Relaxed structures from a DFT study of Ta on W's site in free-standing monolayer WSSe (Janus 2H)

They can include metastable forms and reference structures, such as a clean host or a free molecule. Learned potentials proposed many of the starting structures, and made any amorphous part.

A slab (S36Se36TaW35, charge -1), relaxed in r2SCAN+rVV10:
108
Lattice="19.4011 0 0 -9.7005 16.8018 0 0 0 19" pbc="T T F"
Se 0 1.892 7.87
Se 3.233 1.866 7.884
Se 6.468 1.865 7.881
Se 9.701 1.866 7.881
Se 12.934 1.866 7.883
Se 16.168 1.866 7.887
Se -1.619 4.672 7.882
Se 1.618 4.672 7.882
Se 4.85 4.667 7.88
Se 8.084 4.666 7.88
Se 11.318 4.666 7.881
Se 14.551 4.667 7.882
Se -3.234 7.469 7.879
Se 0 7.468 7.88
Se 3.233 7.469 7.879
Se 6.466 7.467 7.88
Se 9.7 7.467 7.88
Se 12.934 7.467 7.88
Se -4.848 10.266 7.878
Se -1.616 10.268 7.878
Se 1.616 10.268 7.879
Se 4.848 10.267 7.879
Se 8.082 10.268 7.881
Se 11.317 10.268 7.881
Se -6.463 13.063 7.881
Se -3.232 13.067 7.88
Se 0 13.067 7.879
Se 3.232 13.067 7.881
Se 6.463 13.063 7.883
Se 9.7 13.069 7.884
Se -8.062 15.856 7.87
Se -4.843 15.867 7.881
Se -1.614 15.866 7.88
Se 1.616 15.867 7.881
Se 4.844 15.867 7.884
Se 8.061 15.856 7.872
Ta 0.001 0 9.595
W -1.623 2.815 9.582
W 1.625 2.814 9.58
W 4.853 2.801 9.578
W 8.085 2.8 9.578
W 11.317 2.8 9.579
W 14.55 2.801 9.58
W -3.234 5.608 9.579
W 0 5.607 9.579
W 3.234 5.607 9.578
W 6.467 5.601 9.577
W 9.7 5.601 9.577
W 12.934 5.601 9.578
W -4.849 8.402 9.577
W -1.616 8.403 9.577
W 1.616 8.403 9.577
W 4.848 8.402 9.577
W 8.083 8.4 9.577
W 11.317 8.4 9.577
W -6.461 11.197 9.578
W -3.231 11.199 9.577
W 0 11.201 9.577
W 3.231 11.199 9.577
W 6.46 11.197 9.579
W 9.7 11.2 9.578
W -8.075 13.988 9.58
W -4.844 13.998 9.579
W -1.614 13.999 9.577
W 1.614 13.999 9.578
W 4.844 13.998 9.581
W 8.075 13.987 9.582
W -6.45 16.8 9.58
W -3.226 16.798 9.578
W 0 16.799 9.578
W 3.227 16.798 9.581
W 6.451 16.8 9.583
S 0.001 1.907 11.129
S 3.238 1.868 11.106
S 6.469 1.865 11.107
S 9.7 1.865 11.107
S 12.932 1.866 11.109
S 16.165 1.869 11.108
S -1.62 4.679 11.111
S 1.62 4.678 11.11
S 4.85 4.669 11.106
S 8.083 4.667 11.106
S 11.317 4.668 11.107
S 14.55 4.67 11.108
S -3.233 7.472 11.108
S 0 7.472 11.108
S 3.232 7.471 11.107
S 6.465 7.467 11.106
S 9.7 7.467 11.107
S 12.935 7.469 11.106
S -4.846 10.266 11.108
S -1.615 10.268 11.107
S 1.615 10.268 11.107
S 4.845 10.265 11.108
S 8.082 10.266 11.107
S 11.319 10.267 11.106
S -6.458 13.059 11.11
S -3.229 13.064 11.108
S 0 13.065 11.108
S 3.229 13.064 11.109
S 6.458 13.058 11.112
S 9.701 13.064 11.107
S -8.048 15.847 11.128
S 8.051 15.847 11.13
S -4.838 15.865 11.111
S -1.613 15.865 11.109
S 1.613 15.865 11.11
S 4.838 15.864 11.113

A slab (S36Se36TaW35, charge -1), relaxed in HSE06:
108
Lattice="19.3317 0 0 -9.6658 16.7417 0 0 0 19" pbc="T T F"
Se 0.001 1.889 7.874
Se 3.223 1.859 7.891
Se 6.445 1.859 7.888
Se 9.666 1.86 7.887
Se 12.887 1.86 7.887
Se 16.11 1.86 7.89
Se -1.613 4.657 7.887
Se 1.614 4.656 7.887
Se 4.833 4.65 7.888
Se 8.055 4.65 7.887
Se 11.277 4.651 7.887
Se 14.499 4.652 7.887
Se -3.222 7.444 7.885
Se 0 7.442 7.886
Se 3.222 7.442 7.886
Se 6.444 7.44 7.887
Se 9.666 7.441 7.887
Se 12.888 7.441 7.887
Se -4.831 10.23 7.885
Se -1.61 10.231 7.885
Se 1.611 10.231 7.885
Se 4.831 10.229 7.886
Se 8.054 10.231 7.888
Se 11.277 10.231 7.888
Se -6.439 13.016 7.888
Se -3.22 13.02 7.887
Se 0 13.02 7.885
Se 3.221 13.02 7.886
Se 6.44 13.016 7.887
Se 9.666 13.022 7.891
Se -8.029 15.798 7.875
Se -4.825 15.81 7.888
Se -1.608 15.81 7.886
Se 1.609 15.81 7.885
Se 4.826 15.81 7.886
Se 8.031 15.797 7.874
Ta 0 0 9.594
W 3.241 -0.001 9.582
W 16.092 -0.001 9.58
W -1.619 2.806 9.58
W 1.62 2.805 9.581
W 4.836 2.791 9.581
W 8.056 2.79 9.58
W 11.276 2.79 9.579
W 14.497 2.792 9.579
W -3.223 5.588 9.579
W 0 5.587 9.58
W 3.223 5.587 9.58
W 6.444 5.581 9.58
W 9.666 5.581 9.579
W 12.887 5.582 9.579
W -4.831 8.372 9.579
W -1.611 8.374 9.578
W 1.611 8.373 9.579
W 4.831 8.371 9.579
W 8.054 8.37 9.58
W 11.277 8.37 9.579
W -6.438 11.157 9.58
W -3.219 11.159 9.579
W 0 11.161 9.578
W 3.219 11.159 9.579
W 6.437 11.156 9.58
W 9.666 11.159 9.58
W -8.046 13.936 9.582
W -4.827 13.948 9.581
W -1.608 13.949 9.579
W 1.609 13.949 9.578
W 4.827 13.948 9.58
W 8.046 13.936 9.581
W -3.214 16.738 9.58
W 0.001 16.74 9.579
W 3.216 16.738 9.579
S 0 1.903 11.126
S 3.226 1.862 11.104
S 6.447 1.859 11.105
S 9.667 1.859 11.104
S 12.886 1.859 11.104
S 16.107 1.862 11.102
S -1.614 4.662 11.107
S 1.614 4.662 11.108
S 4.833 4.652 11.105
S 8.055 4.65 11.105
S 11.277 4.651 11.104
S 14.499 4.653 11.104
S -3.221 7.445 11.105
S 0 7.445 11.106
S 3.221 7.445 11.106
S 6.443 7.441 11.105
S 9.666 7.441 11.105
S 12.889 7.441 11.104
S -4.829 10.229 11.106
S -1.609 10.232 11.105
S 1.61 10.231 11.105
S 4.828 10.229 11.106
S 8.053 10.23 11.105
S 11.279 10.23 11.105
S -6.435 13.012 11.108
S -3.217 13.018 11.106
S 0.001 13.019 11.105
S 3.218 13.019 11.106
S 6.435 13.013 11.107
S 9.666 13.018 11.104
S -8.017 15.79 11.126
S -4.82 15.808 11.108
S -1.606 15.808 11.106
S 1.608 15.808 11.106
S 4.821 15.808 11.107
S 8.018 15.79 11.125

A slab (S36Se36TaW35, charge -2, net moment 1 μB), relaxed in r2SCAN+rVV10:
108
Lattice="19.4011 0 0 -9.7005 16.8018 0 0 0 19" pbc="T T F"
Se 0.001 1.892 7.874
Se 3.234 1.866 7.885
Se 6.467 1.866 7.886
Se 9.701 1.867 7.885
Se 12.935 1.867 7.888
Se 16.169 1.867 7.886
Se -1.617 4.673 7.886
Se 1.619 4.672 7.885
Se 4.85 4.667 7.886
Se 8.084 4.667 7.886
Se 11.318 4.667 7.887
Se 14.552 4.667 7.887
Se -3.234 7.47 7.885
Se 0 7.469 7.884
Se 3.235 7.469 7.885
Se 6.467 7.468 7.885
Se 9.701 7.468 7.887
Se 12.934 7.467 7.885
Se -4.848 10.266 7.885
Se -1.616 10.268 7.885
Se 1.617 10.268 7.886
Se 4.849 10.267 7.884
Se 8.084 10.269 7.887
Se 11.318 10.268 7.886
Se -6.462 13.063 7.885
Se -3.231 13.067 7.884
Se 0 13.068 7.886
Se 3.232 13.068 7.885
Se 6.462 13.064 7.886
Se 9.7 13.069 7.885
Se -8.061 15.854 7.873
Se -4.843 15.866 7.884
Se -1.613 15.868 7.885
Se 1.616 15.868 7.885
Se 4.845 15.868 7.887
Se 8.062 15.856 7.874
Ta 0.001 -0.001 9.593
W 3.252 0 9.581
W 9.703 0.001 9.58
W 16.153 0.003 9.583
W 1.629 2.814 9.582
W 4.849 2.798 9.58
W 8.086 2.799 9.581
W 11.315 2.798 9.582
W 14.554 2.8 9.58
W 17.775 2.813 9.582
W -3.233 5.606 9.582
W 0.002 5.608 9.58
W 3.232 5.606 9.581
W 6.468 5.603 9.581
W 9.7 5.6 9.58
W 12.936 5.603 9.582
W -4.851 8.4 9.579
W -1.614 8.402 9.58
W 1.615 8.4 9.581
W 4.851 8.402 9.579
W 8.081 8.4 9.581
W 11.32 8.4 9.582
W -6.462 11.198 9.581
W -3.231 11.202 9.581
W 0 11.2 9.58
W 3.234 11.202 9.581
W 6.46 11.199 9.582
W 9.701 11.204 9.58
W -4.844 13.998 9.58
W -1.617 13.999 9.581
W 1.617 14.001 9.581
W 4.844 13.999 9.581
W 8.078 13.986 9.582
W 11.325 13.985 9.581
W -3.229 16.797 9.581
W 3.228 16.798 9.583
S 0.001 1.905 11.126
S 3.238 1.867 11.107
S 6.468 1.866 11.106
S 9.7 1.865 11.108
S 12.935 1.867 11.106
S 16.166 1.869 11.109
S -1.617 4.678 11.11
S 1.619 4.678 11.11
S 4.85 4.667 11.106
S 8.084 4.667 11.107
S 11.317 4.668 11.107
S 14.552 4.668 11.107
S -3.234 7.472 11.108
S 0 7.471 11.109
S 3.235 7.471 11.107
S 6.466 7.468 11.107
S 9.7 7.467 11.107
S 12.936 7.468 11.108
S -4.847 10.265 11.108
S -1.615 10.268 11.107
S 1.616 10.268 11.107
S 4.847 10.265 11.108
S 8.084 10.268 11.106
S 11.318 10.268 11.107
S -6.458 13.06 11.11
S -3.23 13.066 11.109
S 0 13.066 11.107
S 3.231 13.067 11.109
S 6.459 13.061 11.111
S 9.701 13.065 11.108
S -8.048 15.847 11.125
S 8.052 15.849 11.127
S -4.839 15.864 11.11
S -1.611 15.867 11.108
S 1.613 15.867 11.109
S 4.841 15.865 11.111

A slab (S36Se36TaW35, charge +1), relaxed in rev-vdW-DF2:
108
Lattice="19.4273 0 0 -9.7137 16.8245 0 0 0 19" pbc="T T F"
Se -8.066 15.873 7.845
Se -0.003 1.894 7.872
Se 3.243 1.875 7.863
Se 6.482 1.868 7.856
Se 9.712 1.868 7.854
Se 12.953 1.872 7.86
Se 16.201 1.862 7.882
Se -1.62 4.695 7.853
Se 1.626 4.679 7.866
Se 4.856 4.674 7.86
Se 8.096 4.676 7.854
Se 11.335 4.672 7.856
Se 14.569 4.671 7.86
Se -3.236 7.481 7.859
Se 0.001 7.481 7.859
Se 3.239 7.484 7.854
Se 6.478 7.477 7.856
Se 9.712 7.476 7.854
Se 12.952 7.48 7.854
Se -4.855 10.279 7.855
Se -1.617 10.285 7.855
Se 1.62 10.281 7.857
Se 4.852 10.278 7.854
Se 8.094 10.282 7.86
Se 11.337 10.277 7.856
Se -6.472 13.081 7.867
Se -3.232 13.083 7.854
Se -0.002 13.083 7.855
Se 3.235 13.083 7.859
Se 6.474 13.077 7.866
Se 9.712 13.079 7.863
Se -4.851 15.889 7.867
Se -1.616 15.889 7.855
Se 1.617 15.887 7.859
Se 4.837 15.88 7.853
Se 8.072 15.88 7.872
W 3.248 0.016 9.581
W 12.947 0.005 9.575
W 1.627 2.812 9.584
W 4.869 2.801 9.575
W 8.098 2.81 9.571
W 11.327 2.8 9.572
W 14.577 2.8 9.579
W -1.618 2.862 9.587
W 0.003 5.613 9.577
W 3.242 5.627 9.576
W 6.476 5.607 9.572
W 9.717 5.606 9.57
W 12.952 5.615 9.572
W 16.183 5.609 9.575
W -4.854 8.411 9.572
W -1.617 8.423 9.574
W 1.619 8.412 9.574
W 4.859 8.411 9.572
W 8.096 8.413 9.572
W 11.329 8.407 9.571
W -6.47 11.21 9.574
W -3.238 11.213 9.572
W 0.003 11.214 9.573
W 3.238 11.216 9.574
W 6.462 11.203 9.576
W 9.723 11.207 9.575
W -4.839 14.01 9.578
W -1.617 14.022 9.572
W 1.611 14.014 9.574
W 4.854 14.016 9.577
W 8.092 14.01 9.584
W 11.324 14.003 9.581
Ta -9.67 16.8 9.607
W -3.23 16.823 9.574
W 0.002 16.823 9.572
W 6.425 16.795 9.587
S -0.008 1.913 11.134
S 3.252 1.88 11.124
S 6.488 1.868 11.118
S 9.71 1.868 11.116
S 12.946 1.875 11.118
S 16.197 1.865 11.112
S -1.623 4.709 11.132
S 1.63 4.689 11.121
S 4.858 4.676 11.115
S 8.098 4.678 11.115
S 11.335 4.672 11.113
S 14.563 4.676 11.118
S -3.236 7.482 11.115
S -0.001 7.484 11.118
S 3.24 7.488 11.121
S 6.48 7.475 11.115
S 9.711 7.473 11.115
S 12.951 7.481 11.116
S -4.854 10.276 11.118
S -1.617 10.287 11.118
S 1.621 10.281 11.117
S 4.849 10.274 11.121
S 8.094 10.279 11.115
S 11.34 10.272 11.118
S -6.466 13.078 11.115
S -3.227 13.079 11.12
S -0.004 13.082 11.118
S 3.231 13.084 11.118
S 6.468 13.068 11.121
S 9.712 13.068 11.124
S -4.845 15.886 11.115
S -1.613 15.89 11.118
S 1.616 15.886 11.115
S 4.823 15.875 11.132
S 8.053 15.875 11.134
S -8.042 15.86 11.155

A slab (S36Se36TaW35, net moment 1 μB), relaxed in rev-vdW-DF2:
108
Lattice="19.4273 0 0 -9.7137 16.8245 0 0 0 19" pbc="T T F"
Se -8.069 15.875 7.849
Se -0.001 1.895 7.867
Se 3.24 1.872 7.868
Se 6.479 1.869 7.864
Se 9.713 1.869 7.863
Se 12.952 1.87 7.866
Se 16.196 1.866 7.881
Se -1.621 4.689 7.86
Se 1.624 4.679 7.868
Se 4.857 4.674 7.867
Se 8.096 4.674 7.864
Se 11.334 4.673 7.866
Se 14.57 4.672 7.866
Se -3.237 7.48 7.864
Se 0.001 7.48 7.865
Se 3.239 7.481 7.862
Se 6.477 7.477 7.864
Se 9.713 7.476 7.864
Se 12.952 7.478 7.863
Se -4.854 10.28 7.862
Se -1.617 10.283 7.861
Se 1.62 10.281 7.862
Se 4.854 10.279 7.861
Se 8.095 10.281 7.866
Se 11.335 10.279 7.863
Se -6.472 13.08 7.868
Se -3.234 13.084 7.861
Se -0.001 13.084 7.861
Se 3.236 13.084 7.864
Se 6.473 13.079 7.868
Se 9.713 13.082 7.867
Se -4.85 15.889 7.868
Se -1.616 15.889 7.862
Se 1.617 15.888 7.864
Se 4.843 15.884 7.86
Se 8.072 15.878 7.866
W 3.25 0.006 9.582
W 12.947 0 9.58
W -1.62 2.845 9.587
W 1.628 2.816 9.585
W 4.863 2.802 9.58
W 8.096 2.806 9.579
W 11.33 2.801 9.58
W 14.572 2.803 9.583
W -3.24 5.612 9.58
W 0 5.613 9.581
W 3.24 5.621 9.581
W 6.477 5.608 9.579
W 9.715 5.607 9.579
W 12.953 5.612 9.58
W -4.855 8.412 9.579
W -1.618 8.419 9.579
W 1.62 8.414 9.579
W 4.857 8.413 9.579
W 8.095 8.412 9.579
W 11.332 8.41 9.579
W -6.47 11.21 9.579
W -3.236 11.215 9.577
W 0.001 11.216 9.577
W 3.237 11.215 9.578
W 6.466 11.208 9.58
W 9.719 11.211 9.58
W -4.845 14.014 9.58
W -1.617 14.019 9.577
W 1.614 14.016 9.578
W 4.853 14.017 9.58
W 8.089 14.007 9.584
W 11.334 14.007 9.582
Ta -9.689 16.809 9.602
W -3.23 16.822 9.579
W 0.001 16.823 9.579
W 6.439 16.805 9.587
S -0.004 1.91 11.139
S 3.246 1.874 11.124
S 6.482 1.868 11.122
S 9.712 1.867 11.122
S 12.948 1.871 11.123
S 16.194 1.867 11.117
S -1.622 4.699 11.133
S 1.626 4.687 11.125
S 4.857 4.675 11.12
S 8.096 4.675 11.122
S 11.334 4.673 11.12
S 14.568 4.676 11.123
S -3.236 7.482 11.121
S 0 7.483 11.122
S 3.239 7.485 11.124
S 6.477 7.477 11.121
S 9.713 7.476 11.121
S 12.952 7.48 11.122
S -4.853 10.279 11.122
S -1.617 10.285 11.122
S 1.619 10.282 11.121
S 4.851 10.277 11.124
S 8.094 10.28 11.12
S 11.337 10.277 11.122
S -6.467 13.078 11.121
S -3.23 13.081 11.123
S -0.002 13.083 11.121
S 3.233 13.083 11.121
S 6.468 13.073 11.125
S 9.713 13.076 11.124
S -4.846 15.886 11.121
S -1.615 15.888 11.122
S 1.616 15.886 11.121
S 4.834 15.879 11.133
S 8.057 15.872 11.14
S -8.05 15.864 11.151

A slab (S36Se36TaW35, charge -1), relaxed in rev-vdW-DF2:
108
Lattice="19.4273 0 0 -9.7137 16.8245 0 0 0 19" pbc="T T F"
Se 0 1.895 7.856
Se 3.237 1.869 7.871
Se 6.477 1.868 7.869
Se 9.714 1.868 7.869
Se 12.952 1.869 7.871
Se 16.191 1.869 7.874
Se -1.621 4.68 7.868
Se 1.621 4.679 7.868
Se 4.856 4.673 7.868
Se 8.095 4.673 7.869
Se 11.333 4.673 7.87
Se 14.571 4.673 7.87
Se -3.237 7.48 7.867
Se 0 7.48 7.867
Se 3.237 7.48 7.867
Se 6.475 7.478 7.868
Se 9.713 7.478 7.869
Se 12.952 7.478 7.868
Se -4.854 10.281 7.866
Se -1.618 10.282 7.866
Se 1.618 10.282 7.867
Se 4.854 10.281 7.867
Se 8.093 10.282 7.869
Se 11.333 10.282 7.869
Se -6.471 13.081 7.868
Se -3.235 13.085 7.868
Se 0.001 13.085 7.867
Se 3.236 13.085 7.869
Se 6.471 13.081 7.869
Se 9.714 13.088 7.871
Se -8.072 15.877 7.856
Se -4.849 15.888 7.867
Se -1.616 15.888 7.867
Se 1.618 15.888 7.869
Se 4.851 15.889 7.87
Se 8.072 15.877 7.858
Ta 0.001 0 9.596
W -1.623 2.82 9.585
W 1.626 2.819 9.583
W 4.859 2.804 9.582
W 8.096 2.803 9.583
W 11.332 2.804 9.584
W 14.57 2.805 9.585
W -3.238 5.616 9.583
W 0 5.615 9.583
W 3.238 5.615 9.582
W 6.475 5.609 9.582
W 9.714 5.609 9.583
W 12.952 5.61 9.583
W -4.855 8.414 9.582
W -1.618 8.415 9.582
W 1.618 8.415 9.582
W 4.854 8.413 9.582
W 8.094 8.412 9.582
W 11.333 8.413 9.582
W -6.469 11.213 9.582
W -3.235 11.215 9.582
W 0 11.216 9.582
W 3.235 11.215 9.582
W 6.468 11.213 9.583
W 9.713 11.216 9.582
W -8.084 14.008 9.583
W -4.85 14.017 9.583
W -1.616 14.018 9.583
W 1.617 14.018 9.583
W 4.85 14.017 9.584
W 8.085 14.007 9.585
W -6.458 16.821 9.583
W -3.231 16.82 9.583
W 0 16.822 9.583
W 3.232 16.821 9.585
W 6.46 16.821 9.586
S 0.002 1.91 11.143
S 3.241 1.87 11.12
S 6.477 1.868 11.123
S 9.713 1.868 11.124
S 12.95 1.868 11.125
S 16.189 1.871 11.122
S -1.621 4.686 11.127
S 1.622 4.685 11.126
S 4.856 4.675 11.122
S 8.094 4.674 11.123
S 11.333 4.674 11.124
S 14.571 4.676 11.124
S -3.237 7.483 11.124
S 0 7.483 11.124
S 3.237 7.481 11.124
S 6.474 7.478 11.123
S 9.713 7.478 11.123
S 12.953 7.479 11.123
S -4.853 10.281 11.124
S -1.617 10.282 11.124
S 1.617 10.282 11.124
S 4.852 10.28 11.125
S 8.093 10.281 11.123
S 11.334 10.282 11.122
S -6.467 13.077 11.125
S -3.233 13.083 11.124
S 0 13.083 11.125
S 3.233 13.083 11.126
S 6.467 13.077 11.127
S 9.714 13.084 11.121
S -8.059 15.869 11.142
S -4.845 15.886 11.126
S -1.615 15.886 11.125
S 1.615 15.886 11.126
S 4.845 15.886 11.129
S 8.062 15.869 11.144
